Relaxed structures from a DFT study of an O vacancy in amorphous In-Ga-Zn oxide (In:Ga:Zn = 1:1:2)

They can include metastable forms and reference structures, such as a clean host or a free molecule. Learned potentials proposed many of the starting structures, and made any amorphous part.

A periodic cell (Ga18In18O89Zn36, charge +2), relaxed in r2SCAN:
161
Lattice="12.8336 0 0 0 12.8336 0 0 0 12.8336" pbc="T T T"
O 7.733 9.409 0.074
O 8.075 6.015 0.177
O 11.409 5.312 0.325
Zn 5.641 0.167 0.486
Zn 3.599 10.676 0.602
O 7.59 12.749 0.671
O 12.299 12.676 0.827
O 4.344 1.734 1.066
Zn 8.05 7.714 1.071
Ga 8.284 1.671 1.168
O 0.638 6.867 1.177
O 1.919 9.891 1.194
O 10.086 1.376 1.342
O 5.476 4.703 1.342
O 10.081 7.853 1.297
Ga 2.756 0.751 1.356
O 1.521 2.118 1.357
Zn 7.836 10.863 1.419
Ga 2.336 6.128 1.452
O 9.863 10.678 1.452
O 4.936 11.584 1.6
O 5.423 7.835 1.807
In 11.566 6.555 2.074
Zn 4.43 3.356 2.218
In 10.816 12.416 2.232
O 2.749 4.739 2.659
Zn 10.354 9.218 2.677
In 6.201 6.013 2.778
Zn 1.187 8.925 2.782
O 7.833 2.082 2.88
Zn 1.511 3.111 2.885
O 7.934 7.112 2.913
O 2.596 7.482 2.92
O 2.683 0.094 3.074
Ga 4.298 8.252 3.18
O 12.106 8.503 3.155
O 7.081 10.57 3.163
Ga 5.341 11.176 3.34
O 11.483 5.199 3.7
Zn 1.193 11.98 3.669
O 9.348 12.406 3.768
O 12.215 12.516 3.798
O 4.729 2.665 4.031
Zn 6.672 3.041 4.009
O 4.164 9.88 3.951
O 4.8 6.863 4.326
Ga 8.442 10.926 4.342
Zn 3.862 0.853 4.407
O 9.358 9.318 4.366
O 1.153 10.176 4.368
In 9.114 1.543 4.477
O 6.598 4.879 4.466
In 2.958 5.874 4.48
Ga 8.351 7.719 4.548
O 1.011 3.359 4.64
O 5.372 12.45 4.659
Zn 12.09 9.607 4.8
Ga 12.81 4.818 4.987
Ga 10.183 4.967 5.108
O 9.079 3.556 5.153
O 1.087 6.245 5.289
O 9.59 6.653 5.421
Zn 2.799 9.98 5.412
Ga 11.784 12.711 5.578
O 7.298 1.587 5.704
O 7.055 7.815 5.825
O 10.493 1.099 5.996
O 11.195 10.995 6.047
O 7.798 11.333 6.045
Ga 6.573 12.771 6.021
O 3.249 1.527 6.093
In 5.91 6.017 6.115
Zn 1.433 2.174 6.178
In 4.612 3.043 6.229
O 3.791 5.021 6.191
O 11.595 4.618 6.344
O 12.108 8.37 6.341
O 0.549 0.399 6.368
O 2.704 8.24 6.435
Ga 0.937 7.566 6.584
O 3.002 11.496 6.63
Zn 8.029 3.14 6.777
Zn 10.187 7.807 6.832
Zn 7.093 9.321 7.025
O 6.336 4.036 7.09
Zn 9.484 11.249 7.169
O 5.207 9.673 7.42
Zn 11.981 9.976 7.535
O 8.991 9.386 7.608
Ga 1.553 12.229 7.564
O 1.421 3.423 7.742
Ga 4.103 8.202 7.729
Ga 4.435 11.324 7.716
O 5.767 12.603 7.664
Zn 10.393 1.547 7.894
Zn 2.907 4.729 7.909
Zn 12.405 3.932 8.008
O 5.294 6.828 7.991
O 0.792 10.689 8.137
O 0.673 6.984 8.288
O 4.12 3.113 8.384
O 9.11 3.052 8.382
O 9.836 6.941 8.542
O 10.077 12.475 8.509
O 11.82 2.249 8.98
O 1.823 0.453 9.097
Zn 2.486 2.33 9.076
In 5.934 3.664 9.196
In 9.366 5.008 9.151
O 3.212 8.387 9.349
O 11.502 9.238 9.288
O 11.638 5.042 9.468
O 4.088 11.57 9.536
O 2.812 5.516 9.649
Ga 1.93 7.101 9.602
In 9.239 8.824 9.647
O 6.878 1.834 9.668
In 11.758 7.139 9.662
O 7.311 5.13 9.815
Zn 6.284 6.854 9.769
In 5.933 12.82 9.791
Zn 0.123 1.032 9.968
Zn 0.262 10.315 9.951
O 7.175 8.576 10.064
Ga 10.575 12.079 10.212
Zn 3.538 9.943 10.461
Zn 11.524 3.489 10.631
In 8.575 2.326 10.72
O 12.367 12.088 10.668
Zn 2.997 0.078 10.825
O 7.039 11.396 10.76
O 2.61 2.113 11.042
O 9.688 4.061 11.05
O 0.672 7.087 11.004
O 9.677 10.634 11.018
O 5.095 3.848 11.243
O 10.19 7.58 11.191
O 1.736 10.075 11.197
O 9.763 0.641 11.259
Ga 6.626 9.722 11.413
O 4.904 0.451 11.532
In 3.635 5.383 11.532
O 5.435 6.502 11.536
O 12.555 2.249 11.625
Zn 8.443 12.091 11.862
Zn 4.368 2.258 11.955
O 4.808 9.659 11.975
Zn 9.8 5.794 12.262
Zn 1.408 2.837 12.4
In 6.681 4.708 12.391
Zn 0.237 5.61 12.355
O 7.615 2.697 12.61
In 1.264 8.437 12.581
In 10.323 9.278 12.563
O 12.333 9.581 12.593
Zn 11.353 1.287 12.738
O 1.966 4.719 12.683
In 0.608 11.356 12.674
O 3.042 7.122 12.831
Zn 4.887 7.854 12.818
O 2.506 12.38 12.765

A periodic cell (Ga18In18O89Zn36, charge +2), relaxed in HSE06:
161
Lattice="12.8336 0 0 0 12.8336 0 0 0 12.8336" pbc="T T T"
O 8.079 6.004 0.144
O 7.725 9.41 0.08
O 11.421 5.321 0.331
Zn 5.634 0.168 0.502
Zn 3.598 10.686 0.6
O 7.588 12.753 0.68
O 12.305 12.648 0.838
Zn 8.074 7.696 1.048
O 4.331 1.745 1.066
Ga 8.299 1.665 1.182
O 0.641 6.876 1.175
O 1.915 9.885 1.182
O 10.097 1.358 1.337
O 1.507 2.124 1.336
O 10.096 7.856 1.283
Ga 2.744 0.765 1.357
O 5.518 4.699 1.391
O 9.872 10.678 1.447
Zn 7.843 10.858 1.426
Ga 2.335 6.141 1.452
O 4.915 11.596 1.621
O 5.389 7.824 1.818
In 11.573 6.563 2.063
Zn 4.444 3.352 2.229
In 10.815 12.411 2.234
O 2.74 4.748 2.656
Zn 10.347 9.213 2.672
In 6.195 6.044 2.8
Zn 1.184 8.935 2.78
O 7.866 2.09 2.891
Zn 1.478 3.13 2.855
O 7.923 7.134 2.902
O 2.585 7.48 2.925
O 2.667 0.146 3.084
Ga 4.28 8.249 3.193
O 12.103 8.511 3.15
O 7.079 10.586 3.166
Ga 5.341 11.174 3.351
O 11.479 5.221 3.69
Zn 1.193 12.006 3.687
O 9.35 12.402 3.767
O 12.202 12.502 3.799
O 4.782 2.686 4.043
Zn 6.723 3.091 4.006
O 4.169 9.876 3.959
O 4.779 6.86 4.334
Ga 8.441 10.927 4.342
Zn 3.898 0.875 4.397
O 9.344 9.317 4.353
O 1.164 10.189 4.362
In 9.115 1.527 4.492
O 6.622 4.924 4.477
In 2.953 5.866 4.474
Ga 8.349 7.715 4.543
O 0.975 3.355 4.614
O 5.376 12.443 4.674
Zn 12.111 9.602 4.805
Ga 12.8 4.822 4.975
O 9.078 3.551 5.134
Ga 10.176 4.964 5.092
O 1.095 6.228 5.297
O 9.584 6.648 5.413
Zn 2.8 9.986 5.422
Ga 11.783 12.703 5.577
O 7.328 1.559 5.718
O 7.052 7.808 5.815
O 10.505 1.099 5.989
O 7.799 11.323 6.043
Ga 6.579 12.761 6.034
O 3.258 1.559 6.072
In 5.902 6.022 6.121
O 11.201 10.99 6.057
Zn 1.432 2.176 6.155
In 4.608 3.063 6.226
O 3.787 5.025 6.183
O 0.561 0.384 6.345
O 11.586 4.617 6.323
O 12.119 8.362 6.341
O 2.693 8.245 6.448
Ga 0.939 7.55 6.588
O 3.002 11.491 6.659
Zn 8.023 3.14 6.765
Zn 10.183 7.786 6.838
Zn 7.088 9.307 7.021
O 6.324 4.027 7.078
Zn 9.484 11.229 7.171
O 5.202 9.676 7.435
Zn 11.998 9.959 7.537
O 8.988 9.37 7.622
Ga 1.547 12.231 7.566
O 1.419 3.421 7.73
Ga 4.098 8.207 7.732
Ga 4.439 11.326 7.734
O 5.779 12.593 7.681
Zn 10.372 1.535 7.894
Zn 2.902 4.724 7.91
Zn 12.399 3.933 7.995
O 5.292 6.84 7.981
O 0.776 10.711 8.159
O 0.67 6.976 8.29
O 4.13 3.129 8.386
O 9.104 3.058 8.366
O 10.06 12.464 8.513
O 9.836 6.923 8.551
O 11.818 2.239 8.957
O 1.816 0.46 9.091
Zn 2.496 2.323 9.058
In 9.359 4.994 9.141
In 5.941 3.66 9.192
O 3.201 8.389 9.345
O 11.501 9.215 9.285
O 11.631 5.038 9.464
O 4.094 11.577 9.548
O 2.82 5.534 9.647
Ga 1.923 7.105 9.6
O 6.871 1.838 9.691
In 11.753 7.126 9.661
In 9.246 8.807 9.65
O 7.308 5.129 9.764
Zn 6.293 6.851 9.777
In 5.94 12.818 9.802
Zn 0.11 1.02 9.96
Zn 0.242 10.322 9.967
O 7.19 8.572 10.077
Ga 10.553 12.078 10.214
Zn 3.536 9.94 10.462
Zn 11.5 3.455 10.591
O 12.34 12.091 10.674
Zn 3.005 0.087 10.831
In 8.553 2.324 10.753
O 7.034 11.397 10.769
O 2.624 2.111 11.03
O 9.676 4.044 11.028
O 0.668 7.098 10.999
O 9.675 10.622 11.019
O 9.736 0.64 11.248
O 10.2 7.587 11.189
O 1.734 10.08 11.204
O 5.109 3.858 11.256
Ga 6.634 9.721 11.415
O 4.917 0.453 11.536
In 3.637 5.386 11.52
O 5.431 6.49 11.547
O 12.55 2.25 11.612
Zn 4.374 2.259 11.949
Zn 8.439 12.088 11.87
O 4.814 9.653 11.973
Zn 9.811 5.775 12.256
Zn 1.411 2.839 12.376
In 6.667 4.701 12.433
Zn 0.25 5.624 12.357
O 7.626 2.706 12.636
In 1.265 8.44 12.574
In 10.341 9.28 12.556
O 12.34 9.582 12.578
O 1.976 4.723 12.666
In 0.617 11.345 12.686
Zn 11.39 1.276 12.754
O 3.032 7.119 12.825
Zn 4.877 7.851 12.82
O 2.5 12.385 12.775

A periodic cell (Ga18In18O89Zn36, charge +2), relaxed in r2SCAN:
161
Lattice="12.8336 0 0 0 12.8336 0 0 0 12.8336" pbc="T T T"
Zn 4.784 7.935 0.049
O 2.275 12.592 0.049
O 8.209 5.814 0.112
O 2.921 7.188 0.122
O 7.818 9.338 0.071
Zn 5.737 12.481 0.16
Zn 11.877 1.699 0.484
O 7.633 12.703 0.724
Zn 8.299 7.542 0.921
Ga 8.337 1.647 1.108
O 3.639 2.128 1.14
O 0.446 6.831 1.138
O 12.471 12.758 1.071
O 10.157 1.448 1.313
O 0.83 2.406 1.326
O 1.696 10.008 1.322
Ga 2.129 1.074 1.425
O 10.252 7.827 1.391
Zn 7.898 10.772 1.416
O 9.921 10.771 1.36
Zn 3.112 11.241 1.355
O 4.926 11.553 1.616
O 5.74 4.422 1.687
Ga 2.199 6.374 1.679
O 5.127 7.628 1.861
Zn 3.945 3.635 2.286
In 10.802 12.497 2.251
Zn 10.591 9.413 2.544
O 2.506 4.896 2.748
In 11.611 6.701 2.667
O 7.673 7.509 2.725
O 7.91 2.146 2.825
Zn 0.861 3.701 2.806
In 6.216 6.093 2.828
O 2.51 0.069 2.967
O 12.009 4.75 3.019
Zn 1.223 9.147 3
O 2.534 7.629 3.113
O 7.13 10.55 3.155
O 12.176 8.634 3.28
Ga 5.403 11.134 3.344
Zn 6.483 3.192 3.361
Ga 4.331 8.188 3.384
O 9.281 12.513 3.732
O 12.087 12.284 3.861
O 4.722 2.81 3.965
O 4.203 9.882 3.991
Zn 1.146 12.075 4.04
Zn 3.888 0.922 4.153
Ga 8.614 7.881 4.199
O 9.545 9.483 4.21
O 9.9 6.512 4.283
Ga 8.493 10.988 4.307
O 7.184 4.889 4.373
In 9.083 1.615 4.525
O 4.926 6.707 4.454
O 0.351 2.915 4.577
O 1.116 10.211 4.639
O 5.376 12.502 4.566
O 9.957 3.53 4.7
Ga 11.774 4.066 4.742
Ga 8.977 5.037 4.944
In 2.69 6.311 4.929
O 0.651 6.389 5.002
Zn 12.002 9.475 5.016
Zn 2.769 9.817 5.559
Ga 11.685 12.565 5.623
O 7.566 7.834 5.729
O 7.409 1.416 5.815
O 3.174 1.505 5.84
Zn 1.34 2.02 5.944
O 10.521 1.072 6.011
O 7.777 11.228 6.009
Ga 6.531 12.66 5.988
In 4.394 3.123 6.108
O 0.589 0.134 6.2
In 6.362 5.975 6.2
O 3.082 8.028 6.216
O 11.161 10.864 6.189
O 3.44 4.964 6.264
O 11.44 8.044 6.418
O 11.679 4.858 6.485
Ga 12.565 6.554 6.527
O 8.546 5.575 6.692
O 2.976 11.377 6.725
Zn 9.536 7.47 6.894
Zn 7.096 9.352 6.89
O 6.135 3.921 7.045
Zn 9.469 11.099 7.205
Zn 7.377 2.431 7.409
O 5.287 9.665 7.415
Ga 4.252 8.111 7.621
Zn 11.911 9.58 7.591
Ga 1.436 12.012 7.563
O 1.337 3.135 7.667
Zn 12.347 3.575 7.701
O 8.89 9.299 7.701
O 5.764 12.543 7.662
Ga 4.428 11.257 7.77
Zn 10.307 1.428 7.897
O 5.554 6.853 7.942
Zn 2.631 4.579 7.958
O 0.664 10.478 8.136
O 8.983 2.806 8.348
O 3.937 2.991 8.333
O 0.396 6.674 8.287
O 10.064 12.395 8.466
In 8.931 4.91 8.674
O 9.945 6.74 8.743
Zn 2.402 2.058 8.977
O 11.714 2.328 8.987
O 1.631 0.27 9.081
O 3.185 8.431 9.131
In 5.554 3.749 9.27
Ga 1.869 7.167 9.333
O 6.69 1.892 9.431
O 11.454 9.156 9.427
O 2.854 5.618 9.553
O 4.065 11.576 9.578
O 7.09 5.045 9.75
In 9.25 8.801 9.688
In 5.825 0.008 9.814
Zn 6.272 6.851 9.868
In 11.731 7.091 9.902
Zn 0.046 1.045 10.041
Zn 0.209 10.294 9.999
O 7.208 8.532 10.092
Ga 10.486 12.099 10.205
Zn 3.533 9.866 10.465
In 8.448 2.34 10.566
Zn 11.397 3.521 10.601
O 9.547 4.12 10.62
O 12.265 12.095 10.698
O 0.841 7.351 10.889
Zn 2.892 12.811 10.916
O 2.489 1.986 10.96
O 9.59 10.65 11.005
O 9.529 0.645 11.056
O 6.812 11.484 11.062
O 11.697 5.379 11.227
O 1.76 10.241 11.223
O 10.048 7.652 11.301
O 4.944 3.832 11.375
Ga 6.662 9.657 11.429
In 3.545 5.508 11.521
O 4.819 0.52 11.587
O 12.47 2.279 11.586
O 5.418 6.459 11.673
Zn 9.715 5.739 11.79
O 4.876 9.496 11.813
Zn 8.451 12.104 11.885
Zn 4.135 2.248 12.115
Zn 1.366 2.943 12.228
Zn 0.374 5.772 12.273
O 7.641 2.668 12.532
In 6.606 4.616 12.515
O 12.298 9.633 12.467
O 1.952 4.718 12.563
In 1.277 8.571 12.603
In 10.293 9.306 12.573
In 0.464 11.452 12.631

A periodic cell (Ga18In18O89Zn36, charge +2), relaxed in HSE06:
161
Lattice="12.8336 0 0 0 12.8336 0 0 0 12.8336" pbc="T T T"
Zn 4.77 7.92 0.04
O 8.196 5.82 0.092
O 2.904 7.172 0.119
O 7.808 9.349 0.061
O 2.27 12.581 0.063
Zn 5.701 12.608 0.292
Zn 11.891 1.677 0.477
O 7.621 12.713 0.71
Zn 8.289 7.546 0.916
O 12.438 12.727 1.048
Ga 8.35 1.655 1.109
O 3.678 2.104 1.132
O 0.444 6.821 1.133
O 10.161 1.443 1.313
O 0.852 2.387 1.308
O 1.707 9.98 1.324
Ga 2.159 1.076 1.427
O 10.244 7.827 1.385
Zn 7.891 10.769 1.414
O 9.913 10.763 1.37
Zn 3.093 11.244 1.384
O 5.76 4.439 1.702
Ga 2.194 6.381 1.687
O 4.902 11.583 1.666
O 5.121 7.63 1.861
In 10.788 12.491 2.242
Zn 3.964 3.626 2.279
In 11.593 6.704 2.639
Zn 10.571 9.401 2.555
O 2.501 4.867 2.678
O 7.667 7.504 2.726
O 7.916 2.138 2.828
Zn 0.851 3.702 2.788
In 6.205 6.108 2.844
O 2.503 0.082 2.978
O 12.007 4.774 3.023
Zn 1.21 9.13 2.999
O 2.534 7.613 3.125
O 7.127 10.573 3.158
O 12.162 8.616 3.28
Zn 6.505 3.216 3.361
Ga 4.324 8.186 3.378
Ga 5.402 11.134 3.373
O 9.282 12.514 3.735
O 12.067 12.274 3.845
O 4.742 2.813 3.965
O 4.207 9.874 3.99
Zn 1.129 12.086 4.052
Zn 3.902 0.925 4.165
Ga 8.601 7.875 4.203
O 9.519 9.479 4.208
O 9.886 6.511 4.272
Ga 8.49 10.994 4.309
O 7.184 4.911 4.381
In 9.085 1.609 4.528
O 4.923 6.719 4.457
O 0.336 2.916 4.558
O 1.118 10.207 4.629
O 5.375 12.492 4.598
O 9.948 3.53 4.695
Ga 11.764 4.064 4.73
Ga 8.979 5.041 4.948
O 0.689 6.41 5.04
In 2.708 6.359 4.979
Zn 12.015 9.46 5.02
Zn 2.774 9.838 5.555
Ga 11.673 12.558 5.605
O 7.576 7.828 5.745
O 7.432 1.394 5.826
O 3.179 1.538 5.834
Zn 1.339 2.031 5.926
O 10.522 1.067 6.006
O 7.779 11.225 6.013
Ga 6.536 12.656 6.011
In 4.388 3.149 6.094
O 0.591 0.12 6.154
In 6.384 5.976 6.22
O 3.105 8.058 6.231
O 11.157 10.861 6.182
O 3.438 4.971 6.262
O 11.444 8.04 6.424
O 11.691 4.857 6.466
Ga 12.566 6.552 6.536
O 8.551 5.564 6.699
O 2.976 11.38 6.743
Zn 9.537 7.473 6.919
Zn 7.102 9.351 6.911
O 6.126 3.918 7.028
Zn 9.47 11.101 7.214
Zn 7.379 2.449 7.393
O 5.292 9.684 7.453
Ga 1.421 12.019 7.541
Ga 4.262 8.13 7.64
Zn 11.899 9.58 7.598
O 1.346 3.139 7.656
Zn 12.363 3.582 7.693
O 8.896 9.301 7.728
O 5.759 12.549 7.676
Ga 4.423 11.272 7.79
Zn 10.296 1.425 7.899
O 5.559 6.868 7.931
Zn 2.642 4.58 7.964
O 0.649 10.493 8.122
O 3.947 3.009 8.335
O 0.388 6.677 8.298
O 8.971 2.809 8.352
O 10.074 12.391 8.478
In 8.928 4.904 8.68
O 9.944 6.723 8.758
Zn 2.422 2.038 8.947
O 1.599 0.286 9.04
O 11.704 2.345 8.974
O 3.174 8.437 9.133
In 5.567 3.722 9.275
Ga 1.86 7.172 9.339
O 11.456 9.148 9.431
O 6.689 1.882 9.454
O 2.857 5.638 9.55
O 4.052 11.601 9.596
O 7.082 5.032 9.715
In 9.256 8.807 9.708
In 5.84 12.828 9.828
Zn 6.278 6.835 9.871
In 11.725 7.093 9.904
Zn 0.026 1.041 10.016
Zn 0.21 10.311 9.985
O 7.233 8.496 10.109
Ga 10.476 12.1 10.219
Zn 3.53 9.868 10.472
In 8.441 2.343 10.572
Zn 11.394 3.523 10.6
O 9.537 4.111 10.619
O 12.257 12.093 10.7
O 2.515 1.95 10.945
O 0.831 7.365 10.889
O 6.881 11.429 10.911
Zn 2.917 12.803 10.939
O 9.611 10.643 11.02
O 9.501 0.642 11.05
O 11.694 5.385 11.216
O 1.75 10.238 11.23
O 10.06 7.666 11.308
O 4.964 3.832 11.376
Ga 6.666 9.653 11.406
In 3.548 5.495 11.506
O 4.865 0.508 11.611
O 12.463 2.268 11.573
O 5.406 6.437 11.674
Zn 9.713 5.744 11.781
O 4.888 9.479 11.798
Zn 8.41 12.095 11.858
Zn 4.146 2.244 12.093
Zn 1.365 2.912 12.196
Zn 0.385 5.777 12.254
O 7.649 2.679 12.541
In 6.604 4.615 12.536
O 1.943 4.691 12.476
O 12.303 9.632 12.507
In 1.271 8.568 12.604
In 10.304 9.313 12.579
In 0.465 11.443 12.628

A periodic cell (Ga18In18O89Zn36, charge +2), relaxed in r2SCAN:
161
Lattice="12.8336 0 0 0 12.8336 0 0 0 12.8336" pbc="T T T"
O 8.227 5.811 0.09
O 2.963 7.205 0.135
Zn 4.824 7.951 0.065
O 7.834 9.32 0.067
Zn 5.733 12.455 0.145
O 2.234 12.629 0.05
Zn 11.841 1.707 0.489
O 7.631 12.693 0.717
Zn 8.291 7.534 0.911
Ga 8.319 1.641 1.12
O 0.471 6.839 1.082
O 12.45 12.768 1.074
O 3.578 2.147 1.152
O 10.136 1.437 1.334
O 1.676 10.044 1.309
Ga 2.066 1.099 1.437
O 0.772 2.443 1.358
O 10.271 7.826 1.35
O 9.917 10.741 1.376
Zn 7.895 10.771 1.406
Zn 3.077 11.306 1.379
O 4.902 11.575 1.618
O 5.714 4.434 1.676
Ga 2.208 6.349 1.651
O 5.277 7.763 1.874
Zn 3.929 3.639 2.301
In 10.786 12.476 2.259
In 11.695 6.753 2.516
Zn 10.474 9.355 2.608
O 7.865 7.255 2.745
O 7.891 2.151 2.834
Zn 0.792 3.735 2.849
O 2.47 4.889 2.759
In 6.205 6.09 2.829
O 2.482 0.073 2.961
O 11.921 4.832 3.049
Zn 1.223 9.173 2.979
O 2.515 7.644 3.053
O 7.105 10.545 3.137
Ga 4.306 8.209 3.335
O 12.158 8.648 3.263
Ga 5.381 11.138 3.339
Zn 6.464 3.195 3.385
O 9.265 12.517 3.748
O 12.078 12.285 3.862
O 4.701 2.796 3.974
O 4.168 9.893 3.974
Zn 3.87 0.921 4.142
Zn 1.137 12.097 4.078
O 9.431 9.454 4.247
O 4.815 6.674 4.35
Ga 8.425 7.893 4.327
Ga 8.446 11.003 4.312
O 7.073 4.867 4.437
In 9.074 1.641 4.53
O 0.238 2.966 4.595
O 1.132 10.215 4.63
O 5.36 12.501 4.572
O 9.868 3.608 4.766
Ga 11.686 4.156 4.784
O 9.746 6.647 4.819
In 2.745 6.286 4.909
O 0.731 6.243 5.033
Zn 12.076 9.484 5.016
Ga 8.821 5.055 5.12
O 7.111 7.858 5.601
Zn 2.786 9.819 5.561
Ga 11.659 12.575 5.618
O 7.407 1.407 5.823
O 3.105 1.523 5.809
Zn 1.281 2.07 5.929
O 10.521 1.105 6.002
O 7.749 11.216 6.024
Ga 6.52 12.656 5.997
In 4.394 3.066 6.14
O 0.574 0.153 6.182
In 6.156 5.938 6.244
O 3.089 8.027 6.221
O 11.165 10.861 6.169
O 3.651 5.028 6.296
O 11.652 8.089 6.424
O 11.643 4.924 6.531
Ga 12.677 6.546 6.552
O 2.969 11.401 6.711
O 8.302 5.583 6.831
Zn 9.759 7.366 6.796
Zn 7.059 9.284 6.901
O 6.112 3.841 7.1
Zn 9.46 11.026 7.176
Zn 7.392 2.401 7.435
O 5.272 9.684 7.487
O 1.347 3.229 7.633
O 8.914 9.171 7.579
Zn 11.967 9.633 7.589
Ga 1.442 12.064 7.558
Zn 12.343 3.619 7.714
Ga 4.227 8.14 7.656
O 5.735 12.575 7.664
Ga 4.409 11.28 7.777
Zn 10.303 1.415 7.901
Zn 2.709 4.619 7.944
O 5.471 6.84 8.025
O 0.689 10.537 8.165
O 0.45 6.628 8.32
O 8.992 2.8 8.374
O 3.913 2.976 8.358
O 10.051 12.355 8.428
In 8.886 4.923 8.719
O 10.015 6.706 8.686
Zn 2.337 2.126 8.998
O 11.728 2.33 8.972
O 1.617 0.32 9.077
O 3.155 8.463 9.154
In 5.546 3.716 9.293
Ga 1.898 7.156 9.366
O 11.465 9.159 9.402
O 6.694 1.874 9.458
O 2.878 5.609 9.588
In 9.27 8.753 9.608
O 4.037 11.607 9.583
In 5.806 0.01 9.827
O 7.066 5.018 9.838
Zn 6.256 6.847 9.887
In 11.756 7.093 9.886
Zn 0.215 10.303 10.016
Zn 0.028 1.048 10.064
O 7.237 8.524 10.062
Ga 10.476 12.072 10.172
Zn 3.548 9.893 10.477
In 8.457 2.335 10.575
Zn 11.399 3.523 10.581
O 9.552 4.12 10.633
O 12.248 12.096 10.695
Zn 2.866 0.011 10.917
O 0.857 7.357 10.907
O 9.54 0.632 11.032
O 2.461 2.021 10.978
O 9.57 10.632 10.971
O 6.801 11.486 11.076
O 11.715 5.378 11.206
O 1.776 10.266 11.232
O 10.062 7.651 11.263
O 4.939 3.819 11.398
Ga 6.697 9.646 11.404
In 3.578 5.506 11.549
O 4.796 0.522 11.599
O 12.458 2.293 11.601
O 5.441 6.463 11.705
Zn 9.736 5.747 11.785
O 4.91 9.485 11.786
Zn 8.454 12.109 11.87
Zn 4.114 2.246 12.141
Zn 0.411 5.768 12.212
Zn 1.349 2.966 12.265
O 12.304 9.63 12.421
O 7.645 2.66 12.537
In 6.624 4.616 12.499
In 10.293 9.312 12.545
O 1.976 4.739 12.612
In 1.312 8.597 12.594
In 0.445 11.459 12.638

A periodic cell (Ga18In18O89Zn36, charge +2), relaxed in HSE06:
161
Lattice="12.8336 0 0 0 12.8336 0 0 0 12.8336" pbc="T T T"
Zn 4.81 7.933 0.05
O 8.214 5.813 0.076
O 2.944 7.191 0.121
O 7.827 9.322 0.063
O 2.225 12.626 0.064
Zn 5.715 12.545 0.236
Zn 11.851 1.685 0.487
O 7.627 12.698 0.708
Zn 8.284 7.527 0.918
O 12.411 12.735 1.049
Ga 8.329 1.645 1.128
O 3.607 2.138 1.144
O 0.478 6.832 1.063
O 10.138 1.429 1.34
O 0.788 2.424 1.344
O 10.266 7.819 1.344
O 1.686 10.026 1.301
Ga 2.095 1.108 1.439
O 9.91 10.726 1.39
Zn 7.89 10.762 1.406
Zn 3.06 11.315 1.401
O 5.735 4.449 1.695
Ga 2.211 6.366 1.655
O 4.885 11.6 1.652
O 5.265 7.751 1.863
Zn 3.945 3.638 2.296
In 10.771 12.466 2.252
In 11.707 6.759 2.464
Zn 10.45 9.333 2.621
O 2.465 4.874 2.693
O 7.894 2.141 2.842
Zn 0.785 3.742 2.83
In 6.194 6.104 2.848
O 7.849 7.263 2.757
O 2.477 0.088 2.969
Zn 1.21 9.169 2.969
O 11.919 4.864 3.051
O 2.511 7.644 3.053
O 7.1 10.569 3.14
Ga 4.297 8.215 3.314
O 12.147 8.631 3.258
Zn 6.481 3.218 3.385
Ga 5.38 11.145 3.359
O 12.062 12.284 3.847
O 9.27 12.514 3.755
O 4.715 2.8 3.974
O 4.17 9.892 3.962
Zn 1.121 12.112 4.083
Zn 3.884 0.928 4.153
O 9.4 9.446 4.248
O 4.806 6.697 4.341
Ga 8.4 7.886 4.347
Ga 8.442 11.007 4.315
O 7.068 4.886 4.449
In 9.076 1.634 4.533
O 0.226 2.973 4.574
O 1.136 10.217 4.615
O 5.359 12.495 4.599
O 9.86 3.609 4.755
Ga 11.676 4.157 4.768
O 9.71 6.654 4.868
In 2.774 6.337 4.956
Zn 12.093 9.475 5.015
Ga 8.814 5.05 5.139
O 0.782 6.243 5.067
O 7.101 7.846 5.633
Zn 2.793 9.842 5.552
Ga 11.65 12.571 5.601
O 7.432 1.386 5.835
O 3.108 1.554 5.804
Zn 1.279 2.083 5.908
O 10.522 1.101 5.999
O 7.75 11.215 6.027
Ga 6.525 12.653 6.017
O 0.575 0.146 6.145
In 4.387 3.089 6.128
O 3.106 8.06 6.236
O 11.163 10.86 6.16
O 3.672 5.043 6.3
In 6.174 5.928 6.282
O 11.672 8.087 6.423
O 11.657 4.925 6.509
Ga 12.686 6.543 6.552
O 2.971 11.407 6.726
Zn 9.776 7.375 6.813
O 8.285 5.531 6.852
Zn 7.061 9.282 6.923
O 6.098 3.822 7.097
Zn 9.462 11.032 7.18
Zn 7.397 2.409 7.428
O 5.275 9.701 7.521
Ga 1.43 12.071 7.538
O 1.361 3.235 7.618
O 8.921 9.178 7.604
Zn 11.96 9.634 7.591
Zn 12.363 3.629 7.704
Ga 4.234 8.158 7.673
O 5.736 12.576 7.679
Ga 4.404 11.294 7.794
Zn 10.298 1.413 7.904
Zn 2.723 4.622 7.949
O 5.469 6.854 8.028
O 0.677 10.552 8.15
O 0.444 6.63 8.325
O 8.981 2.793 8.391
O 3.92 2.996 8.366
O 10.061 12.352 8.439
In 8.883 4.91 8.732
O 10.01 6.689 8.692
O 1.588 0.335 9.04
Zn 2.355 2.108 8.97
O 11.725 2.351 8.959
O 3.141 8.471 9.153
In 5.561 3.685 9.301
Ga 1.889 7.164 9.367
O 11.466 9.149 9.402
O 6.695 1.86 9.487
O 2.88 5.632 9.582
In 9.277 8.756 9.622
O 4.028 11.629 9.597
O 7.059 5.004 9.814
In 5.819 12.828 9.84
Zn 6.262 6.832 9.893
In 11.749 7.092 9.88
Zn 0.01 1.045 10.044
Zn 0.217 10.32 10
O 7.259 8.496 10.077
Ga 10.469 12.072 10.183
Zn 3.546 9.895 10.48
In 8.451 2.334 10.588
Zn 11.395 3.523 10.582
O 9.543 4.11 10.638
O 12.242 12.094 10.696
Zn 2.884 0.005 10.934
O 0.845 7.374 10.898
O 9.519 0.627 11.027
O 2.476 1.988 10.964
O 9.589 10.624 10.984
O 6.847 11.449 10.981
O 11.713 5.384 11.189
O 1.766 10.267 11.236
O 10.072 7.659 11.264
O 4.956 3.817 11.4
Ga 6.702 9.641 11.391
In 3.581 5.489 11.528
O 4.828 0.513 11.615
O 12.447 2.282 11.592
O 5.43 6.436 11.707
Zn 9.732 5.751 11.777
O 4.921 9.466 11.769
Zn 8.431 12.1 11.854
Zn 4.119 2.242 12.122
Zn 1.343 2.938 12.236
Zn 0.427 5.775 12.18
In 6.62 4.611 12.522
O 1.969 4.712 12.526
O 12.306 9.628 12.453
O 7.652 2.666 12.55
In 1.308 8.598 12.585
In 10.303 9.313 12.55
In 0.446 11.45 12.637
